Relaxed structures: Fm-3m Li2Se(110) on I4mm Pb2ZrTiO6(100) [perovskite (110)]

2 cells of Li2Se(110) on 1 of Pb2ZrTiO6(100), with [001] along [010]; the film is strained by −1.6% and −4.5% in the plane and +1.6% along its normal. The learned potential PET-MAD placed the film on the substrate, for up to three pairs of terminations. DFT then relaxed up to 6 Å on each side of the interface, with the rest of the substrate held and the rest of the film rigid, and the same atoms of each slab alone.

The interface (36 Li, 42 O, 14 Pb, 18 Se, 7 Ti and 7 Zr atoms), relaxed in r2SCAN+rVV10:
124
Lattice="5.683 0 0 0 8.287 0 0 0 51.2" pbc="T T F"
O 4.354 2.398 6.579
O 1.814 6.647 6.618
Pb 3.121 4.222 7.302
Pb 2.779 0.2 7.578
O 5.481 4.531 7.71
O 0.293 0.46 7.809
Ti 5.592 2.329 7.845
Zr 0.247 6.495 7.753
O 1.728 2.713 8.694
O 4.044 6.805 8.956
O 4.578 2.457 9.337
O 1.276 6.538 9.392
O 2.655 0.429 10.413
Zr 2.811 2.402 10.445
Ti 2.923 6.496 10.442
O 3.03 4.661 10.518
Pb 0.16 0.108 10.59
Pb 5.585 4.305 10.642
O 1.462 6.78 11.894
O 4.221 6.78 11.894
O 1.379 2.637 11.977
O 4.304 2.637 11.977
Pb 2.841 0.069 13.356
O 0 0.53 13.356
Ti 0 2.364 13.356
Pb 2.841 4.212 13.356
O 0 4.537 13.356
Zr 0 6.49 13.356
O 1.379 2.637 14.735
O 4.304 2.637 14.735
O 1.462 6.78 14.819
O 4.221 6.78 14.819
Pb 0 0.069 16.198
O 2.841 0.393 16.198
Zr 2.841 2.346 16.198
Pb 0 4.212 16.198
O 2.841 4.674 16.198
Ti 2.841 6.507 16.198
O 1.462 6.78 17.577
O 4.221 6.78 17.577
O 1.379 2.637 17.66
O 4.304 2.637 17.66
Pb 2.841 0.069 19.039
O 0 0.53 19.039
Ti 0 2.364 19.039
Pb 2.841 4.212 19.039
O 0 4.537 19.039
Zr 0 6.49 19.039
O 1.379 2.637 20.418
O 4.304 2.637 20.418
O 4.111 6.753 20.372
O 1.377 6.724 20.646
Pb 5.519 0.268 21.827
Pb 5.538 4.454 21.806
O 2.936 0.402 21.88
Zr 2.818 2.4 21.881
O 2.92 4.655 21.875
Ti 2.824 6.529 21.896
O 4.569 6.645 22.948
O 4.609 2.528 23.063
O 1.969 6.648 23.599
O 1.923 2.485 23.771
O 0.324 0.463 24.344
O 0.36 4.498 24.364
Ti 0.04 2.433 24.492
Zr 0.034 6.577 24.553
Pb 2.839 0.4 24.769
Pb 2.821 4.505 24.779
O 4.774 2.477 25.986
O 4.66 6.633 26.146
Li 3.468 2.472 27.409
Se 1.851 0.401 27.49
Li 0.337 2.483 27.466
Se 1.855 4.557 27.496
Li 3.392 6.622 27.499
Li 0.257 6.632 27.565
Li 0.456 0.408 29.7
Li 3.283 0.41 29.659
Se 4.72 2.478 29.675
Li 0.456 4.548 29.701
Li 3.285 4.546 29.661
Se 4.71 6.622 29.736
Se 1.883 0.41 31.818
Li 0.446 2.478 31.827
Li 3.32 2.478 31.823
Se 1.882 4.547 31.818
Li 0.45 6.622 31.841
Li 3.311 6.622 31.841
Li 0.474 0.406 33.969
Li 3.289 0.407 33.97
Se 4.724 2.478 33.969
Li 0.474 4.55 33.969
Li 3.289 4.551 33.97
Se 4.724 6.622 33.969
Se 1.882 0.406 36.106
Li 0.448 2.479 36.107
Li 3.315 2.478 36.107
Se 1.882 4.55 36.106
Li 0.448 6.622 36.107
Li 3.315 6.622 36.107
Li 0.474 0.406 38.245
Li 3.289 0.407 38.245
Se 4.724 2.478 38.244
Li 0.474 4.55 38.245
Li 3.289 4.551 38.245
Se 4.724 6.622 38.244
Se 1.879 0.406 40.355
Li 0.451 2.478 40.368
Li 3.31 2.48 40.368
Se 1.879 4.55 40.355
Li 0.451 6.621 40.368
Li 3.31 6.623 40.368
Li 0.49 0.405 42.502
Li 3.255 0.406 42.507
Se 4.719 2.477 42.52
Li 0.49 4.549 42.502
Li 3.255 4.55 42.507
Se 4.719 6.621 42.52
Li 0.577 2.479 44.516
Li 3.174 2.477 44.516
Li 0.577 6.622 44.516
Li 3.174 6.621 44.516
Se 1.875 0.403 44.648
Se 1.875 4.547 44.648

The strained slab of Fm-3m Li2Se(110) alone (36 Li and 18 Se atoms), relaxed in r2SCAN+rVV10:
54
Lattice="5.683 0 0 0 8.287 0 0 0 30.24" pbc="T T F"
Se 1.904 0.411 6.581
Se 1.905 4.552 6.582
Li 0.603 2.484 6.718
Li 3.205 2.482 6.714
Li 0.602 6.627 6.718
Li 3.203 6.626 6.717
Li 0.518 0.409 8.721
Li 3.289 0.41 8.718
Se 4.747 2.481 8.709
Li 0.518 4.553 8.722
Li 3.289 4.554 8.718
Se 4.747 6.625 8.71
Se 1.907 0.41 10.868
Li 0.475 2.483 10.858
Li 3.338 2.482 10.859
Se 1.907 4.553 10.869
Li 0.475 6.627 10.858
Li 3.338 6.625 10.86
Li 0.5 0.41 12.98
Li 3.316 0.411 12.98
Se 4.75 2.482 12.979
Li 0.5 4.554 12.98
Li 3.316 4.554 12.98
Se 4.75 6.625 12.979
Se 1.909 0.41 15.117
Li 0.474 2.482 15.118
Li 3.342 2.482 15.118
Se 1.909 4.554 15.117
Li 0.474 6.626 15.118
Li 3.342 6.625 15.118
Li 0.5 0.41 17.255
Li 3.316 0.411 17.255
Se 4.75 2.482 17.255
Li 0.5 4.554 17.255
Li 3.316 4.554 17.255
Se 4.75 6.625 17.255
Se 1.906 0.41 19.365
Li 0.478 2.482 19.379
Li 3.337 2.483 19.379
Se 1.906 4.553 19.365
Li 0.478 6.625 19.379
Li 3.337 6.627 19.379
Li 0.516 0.409 21.512
Li 3.282 0.41 21.518
Se 4.746 2.481 21.531
Li 0.516 4.553 21.512
Li 3.282 4.553 21.518
Se 4.746 6.625 21.531
Li 0.604 2.483 23.526
Li 3.201 2.481 23.527
Li 0.604 6.626 23.526
Li 3.201 6.624 23.527
Se 1.902 0.407 23.659
Se 1.902 4.551 23.659
